Relaxed structures from a DFT study of CH2NH2 adsorbed on W(110)

They can include metastable forms and reference structures, such as a clean host or a free molecule. Learned potentials proposed many of the starting structures, and made any amorphous part.

A slab (CH4NW64), relaxed in rev-vdW-DF2 with the first 32 atoms held:
70
Lattice="10.9878 0 0 -3.6626 10.3594 0 0 0 22.5" pbc="T T F"
W 0 0 6
W 2.747 0 6
W 5.494 0 6
W 8.241 0 6
W -0.916 2.59 6
W 1.831 2.59 6
W 4.578 2.59 6
W 7.325 2.59 6
W -1.831 5.18 6
W 0.916 5.18 6
W 3.663 5.18 6
W 6.41 5.18 6
W -2.747 7.769 6
W 0 7.769 6
W 2.747 7.769 6
W 5.494 7.769 6
W 0.916 1.295 8.243
W 3.663 1.295 8.243
W 6.41 1.295 8.243
W 9.156 1.295 8.243
W 0 3.885 8.243
W 2.747 3.885 8.243
W 5.494 3.885 8.243
W 8.241 3.885 8.243
W -0.916 6.475 8.243
W 1.831 6.475 8.243
W 4.578 6.475 8.243
W 7.325 6.475 8.243
W -1.831 9.064 8.243
W 0.916 9.064 8.243
W 3.663 9.064 8.243
W 6.41 9.064 8.243
W 2.745 0.001 10.488
W 5.492 0 10.49
W 8.24 0 10.494
W 1.828 2.589 10.488
W 4.58 2.588 10.489
W 7.325 2.591 10.49
W 10.074 2.58 10.484
W -1.825 5.174 10.486
W 0.906 5.186 10.492
W 3.662 5.183 10.488
W 6.408 5.181 10.488
W -2.737 7.762 10.49
W 0.007 7.766 10.486
W 2.757 7.771 10.484
W 5.496 7.77 10.487
W -3.662 10.357 10.487
W 2.792 3.853 12.646
W 8.226 3.879 12.644
W 7.304 6.465 12.641
W -1.829 9.087 12.641
W 0.916 9.081 12.643
W 0.922 1.316 12.663
W 3.671 1.292 12.667
W 6.415 1.291 12.664
W 9.168 1.301 12.656
W 0.017 3.883 12.68
W 5.5 3.878 12.667
W -0.934 6.487 12.74
W 1.839 6.458 12.68
W 4.561 6.461 12.663
W 3.66 9.051 12.656
W 6.414 9.061 12.653
C 0.344 5.586 14.445
H 0.295 4.535 14.842
H 1.32 5.989 14.835
N -0.794 6.389 14.935
H -1.502 5.852 15.441
H -0.524 7.238 15.439

A slab (CH4NW64), relaxed in rev-vdW-DF2 with the first 32 atoms held:
70
Lattice="10.9878 0 0 -3.6626 10.3594 0 0 0 22.5" pbc="T T F"
W 0 0 6
W 2.747 0 6
W 5.494 0 6
W 8.241 0 6
W -0.916 2.59 6
W 1.831 2.59 6
W 4.578 2.59 6
W 7.325 2.59 6
W -1.831 5.18 6
W 0.916 5.18 6
W 3.663 5.18 6
W 6.41 5.18 6
W -2.747 7.769 6
W 0 7.769 6
W 2.747 7.769 6
W 5.494 7.769 6
W 0.916 1.295 8.243
W 3.663 1.295 8.243
W 6.41 1.295 8.243
W 9.156 1.295 8.243
W 0 3.885 8.243
W 2.747 3.885 8.243
W 5.494 3.885 8.243
W 8.241 3.885 8.243
W -0.916 6.475 8.243
W 1.831 6.475 8.243
W 4.578 6.475 8.243
W 7.325 6.475 8.243
W -1.831 9.064 8.243
W 0.916 9.064 8.243
W 3.663 9.064 8.243
W 6.41 9.064 8.243
W 5.495 -0.001 10.484
W -0.914 2.585 10.493
W 1.829 2.594 10.501
W 4.571 2.598 10.488
W 7.325 2.591 10.481
W -1.824 5.179 10.486
W 0.926 5.175 10.496
W 3.672 5.186 10.477
W 6.411 5.181 10.487
W -2.746 7.767 10.49
W -0.002 7.767 10.485
W 2.747 7.771 10.489
W 5.495 7.772 10.493
W -3.661 10.352 10.487
W -0.922 10.357 10.491
W 4.576 10.358 10.49
W 3.684 1.267 12.643
W 9.13 1.28 12.641
W 5.49 3.882 12.648
W 1.83 6.487 12.642
W 0.934 1.302 12.703
W 6.402 1.295 12.659
W -0.031 3.856 12.694
W 2.786 3.875 12.741
W 8.246 3.869 12.65
W -0.904 6.464 12.656
W 4.583 6.48 12.654
W 7.332 6.47 12.654
W -1.828 9.078 12.661
W 0.918 9.06 12.659
W 3.665 9.06 12.661
W 6.418 9.065 12.661
C 0.884 2.923 14.551
H 0.967 1.827 14.826
N 2.204 3.564 14.868
H 0.089 3.287 15.232
H 2.829 2.961 15.415
H 2.07 4.445 15.376
